Relaxed structures from a DFT study of the gas-phase reaction Si(CH3)3(OCH3) + Si(OCH3)(OSiH3)3 → Si(CH3)3(OSi(OSiH3)3) + CH3OCH3; second reactant: a molecular model of a methoxy group, surface modeled: silica

They can include metastable forms and fragments. Learned potentials proposed many of the starting structures.

A free molecule (2 C, 6 H and 1 O atoms, singlet), relaxed in ωB97X-D3(BJ):
9
pbc="F F F"
C 0.634 -0.888 0.425
H 0.677 -0.416 1.426
H 1.546 -1.482 0.272
H -0.243 -1.565 0.398
O 0.574 0.077 -0.6
C -0.567 0.897 -0.494
H -1.501 0.305 -0.566
H -0.539 1.618 -1.324
H -0.582 1.453 0.463
